Relaxed structures: Fm-3m CaF2(110) on P42/mnm MnF2(100)

3 cells of CaF2(110) on 4 of MnF2(100), with [1-1-2] along [001]; the film is strained by +2.9% and −1.0% in the plane and −0.8% along its normal. The learned potential PET-MAD placed the film on the substrate, for up to three pairs of terminations. DFT then relaxed up to 6 Å on each side of the interface, with the rest of the substrate held and the rest of the film rigid, and the same atoms of each slab alone.

The interface (30 Ca, 124 F and 32 Mn atoms), relaxed in r2SCAN+rVV10:
186
Lattice="6.5793 0 0 0 9.6708 0 0 0 50.4" pbc="T T F"
F 0 1.47 6.507
F 3.29 1.47 6.507
F 0 6.305 6.507
F 3.29 6.305 6.507
Mn 1.645 2.418 7.456
Mn 4.934 2.418 7.456
Mn 1.645 7.253 7.456
Mn 4.934 7.253 7.456
F 0 3.366 8.404
F 3.29 3.366 8.404
F 0 8.201 8.404
F 3.29 8.201 8.404
F 1.645 0.948 8.925
F 4.934 0.948 8.925
F 1.645 5.784 8.925
F 4.934 5.784 8.925
Mn 0 0 9.873
Mn 3.29 0 9.873
Mn 0 4.835 9.873
Mn 3.29 4.835 9.873
F 1.645 3.887 10.821
F 4.934 3.887 10.821
F 1.645 8.723 10.821
F 4.934 8.723 10.821
F 0 1.47 11.343
F 3.29 1.47 11.343
F 0 6.305 11.343
F 3.29 6.305 11.343
Mn 1.645 2.418 12.291
Mn 4.934 2.418 12.291
Mn 1.645 7.253 12.291
Mn 4.934 7.253 12.291
F 0 3.366 13.239
F 3.29 3.366 13.239
F 0 8.201 13.239
F 3.29 8.201 13.239
F 1.645 0.948 13.761
F 4.934 0.948 13.761
F 1.645 5.784 13.761
F 4.934 5.784 13.761
Mn 0 0 14.709
Mn 3.29 0 14.709
Mn 0 4.835 14.709
Mn 3.29 4.835 14.709
F 1.645 3.887 15.657
F 4.934 3.887 15.657
F 1.645 8.723 15.657
F 4.934 8.723 15.657
F 0 1.47 16.178
F 3.29 1.47 16.178
F 0 6.305 16.178
F 3.29 6.305 16.178
Mn 1.645 2.418 17.127
Mn 4.934 2.418 17.127
Mn 1.645 7.253 17.127
Mn 4.934 7.253 17.127
F 0 3.366 18.074
F 3.29 3.366 18.074
F 0 8.201 18.074
F 3.29 8.201 18.074
F 1.645 0.948 18.596
F 4.934 0.948 18.596
F 1.645 5.784 18.596
F 4.934 5.784 18.596
Mn 0 0 19.544
Mn 3.29 0 19.544
Mn 0 4.835 19.544
Mn 3.29 4.835 19.544
F 1.63 8.717 20.449
F 4.952 8.664 20.39
F 1.666 3.817 20.481
F 4.918 3.86 20.522
F 3.264 6.33 20.945
F 6.551 1.422 21.079
F 0.04 6.238 21.064
F 3.33 1.372 21.159
Mn 4.91 7.23 21.875
Mn 1.641 2.381 22.009
Mn 1.685 7.303 21.955
Mn 4.962 2.404 22.06
F 3.342 8.436 22.63
F 0.025 3.475 22.795
F 6.538 8.161 22.828
F 3.297 3.245 23.059
F 4.787 5.759 23.336
F 1.838 5.859 23.407
F 1.473 0.983 23.563
F 5.137 1.116 23.828
Mn 3.275 0.206 24.141
Mn 0.008 5.016 24.13
Mn 3.363 4.816 24.531
Mn 6.534 9.143 24.606
F 1.873 8.496 25.021
F 4.6 8.49 25.084
F 1.586 4.063 25.24
F 5.064 3.839 25.315
F 6.485 6.434 25.564
F 3.396 0.948 26.256
F 3.34 5.821 26.542
F 6.452 0.085 26.57
Ca 5.319 2.055 26.708
Ca 3.159 8.368 26.824
Ca 1.079 5.343 27.051
F 0.381 3.275 27.458
F 1.621 7.293 27.919
F 4.131 2.95 28.435
F 4.378 7.811 28.608
F 2.165 9.613 28.648
Ca 1.886 2.189 28.747
Ca 4.146 5.391 28.747
F 6.261 5.959 28.733
Ca 6.546 8.614 28.695
F 6.292 1.215 28.831
F 2.107 4.527 28.916
F 3.061 1.399 30.615
Ca 5.235 2.142 30.606
F 0.83 2.975 30.639
F 5.184 4.5 30.619
Ca 0.854 5.383 30.639
F 3.105 6.27 30.606
F 0.886 7.797 30.615
Ca 3.095 8.621 30.58
F 5.249 9.379 30.637
F 6.342 1.342 32.514
Ca 1.955 2.16 32.514
F 4.15 2.98 32.513
F 1.955 4.566 32.514
Ca 4.149 5.384 32.514
F 6.343 6.203 32.513
F 4.149 7.79 32.514
Ca 6.342 8.607 32.514
F 1.957 9.427 32.513
F 3.052 1.342 34.417
Ca 5.245 2.16 34.417
F 0.86 2.98 34.416
F 5.245 4.566 34.417
Ca 0.859 5.384 34.417
F 3.053 6.203 34.416
F 0.859 7.79 34.417
Ca 3.052 8.607 34.417
F 5.247 9.427 34.416
F 6.342 1.342 36.32
Ca 1.955 2.16 36.32
F 4.15 2.98 36.319
F 1.955 4.566 36.32
Ca 4.149 5.384 36.32
F 6.343 6.203 36.319
F 4.149 7.79 36.32
Ca 6.342 8.607 36.32
F 1.957 9.427 36.319
F 3.052 1.342 38.222
Ca 5.245 2.16 38.223
F 0.86 2.98 38.222
F 5.245 4.566 38.222
Ca 0.859 5.384 38.223
F 3.053 6.203 38.222
F 0.859 7.79 38.222
Ca 3.052 8.607 38.223
F 5.247 9.427 38.222
F 6.344 1.341 40.136
Ca 1.958 2.161 40.1
F 4.157 2.977 40.137
F 1.958 4.565 40.136
Ca 4.151 5.384 40.1
F 6.35 6.201 40.137
F 4.151 7.789 40.136
Ca 6.344 8.608 40.1
F 1.963 9.424 40.137
F 3.063 1.34 42.002
F 0.856 2.982 42.005
F 5.256 4.563 42.002
F 3.049 6.206 42.005
F 0.87 7.787 42.002
F 5.242 9.43 42.005
Ca 5.248 2.159 42.107
Ca 0.862 5.382 42.107
Ca 3.055 8.606 42.107
Ca 1.961 2.159 43.763
Ca 4.154 5.383 43.763
Ca 6.348 8.606 43.763
F 6.402 1.288 43.942
F 4.107 3.03 43.942
F 2.015 4.511 43.942
F 6.301 6.253 43.942
F 4.209 7.735 43.942
F 1.914 9.477 43.942

The strained slab of Fm-3m CaF2(110) alone (30 Ca and 60 F atoms), relaxed in r2SCAN+rVV10:
90
Lattice="6.5793 0 0 0 9.6708 0 0 0 30.24" pbc="T T F"
F 3.15 1.143 6.567
F 0.862 2.879 6.566
F 5.344 4.366 6.567
F 3.055 6.102 6.566
F 0.957 7.59 6.567
F 5.249 9.326 6.566
Ca 5.295 2.011 6.726
Ca 0.909 5.234 6.726
Ca 3.102 8.458 6.726
Ca 2.005 2.011 8.393
Ca 4.198 5.235 8.393
Ca 6.391 8.458 8.393
F 6.398 1.191 8.492
F 4.191 2.832 8.491
F 2.011 4.414 8.492
F 6.384 6.056 8.491
F 4.205 7.638 8.492
F 1.998 9.279 8.491
F 3.097 1.193 10.36
Ca 5.292 2.012 10.393
F 0.908 2.831 10.359
F 5.29 4.416 10.36
Ca 0.906 5.235 10.393
F 3.102 6.055 10.359
F 0.904 7.64 10.36
Ca 3.099 8.459 10.393
F 5.295 9.279 10.359
F 6.387 1.194 12.266
Ca 2.001 2.012 12.266
F 4.195 2.831 12.265
F 2.001 4.417 12.266
Ca 4.194 5.236 12.266
F 6.388 6.055 12.265
F 4.194 7.641 12.266
Ca 6.387 8.459 12.266
F 2.002 9.278 12.265
F 3.097 1.194 14.169
Ca 5.29 2.012 14.169
F 0.906 2.831 14.168
F 5.29 4.417 14.169
Ca 0.904 5.236 14.169
F 3.099 6.055 14.168
F 0.904 7.641 14.169
Ca 3.097 8.459 14.169
F 5.292 9.278 14.168
F 6.387 1.194 16.072
Ca 2.001 2.012 16.072
F 4.195 2.831 16.071
F 2.001 4.417 16.072
Ca 4.194 5.236 16.072
F 6.388 6.055 16.071
F 4.194 7.641 16.072
Ca 6.387 8.459 16.072
F 2.002 9.278 16.071
F 3.097 1.194 17.974
Ca 5.29 2.012 17.975
F 0.906 2.831 17.974
F 5.29 4.417 17.974
Ca 0.904 5.236 17.975
F 3.099 6.055 17.974
F 0.904 7.641 17.974
Ca 3.097 8.459 17.975
F 5.292 9.278 17.974
F 6.39 1.193 19.888
Ca 2.003 2.012 19.852
F 4.202 2.829 19.889
F 2.003 4.417 19.888
Ca 4.197 5.236 19.852
F 6.395 6.052 19.889
F 4.197 7.64 19.888
Ca 6.39 8.46 19.852
F 2.009 9.276 19.889
F 3.108 1.191 21.754
F 0.901 2.834 21.757
F 5.302 4.415 21.754
F 3.094 6.058 21.757
F 0.915 7.639 21.754
F 5.287 9.281 21.757
Ca 5.294 2.01 21.859
Ca 0.908 5.234 21.859
Ca 3.101 8.457 21.859
Ca 2.007 2.011 23.515
Ca 4.2 5.234 23.515
Ca 6.393 8.458 23.515
F 6.447 1.139 23.694
F 4.153 2.881 23.694
F 2.061 4.363 23.694
F 6.346 6.105 23.694
F 4.254 7.587 23.694
F 1.96 9.329 23.694
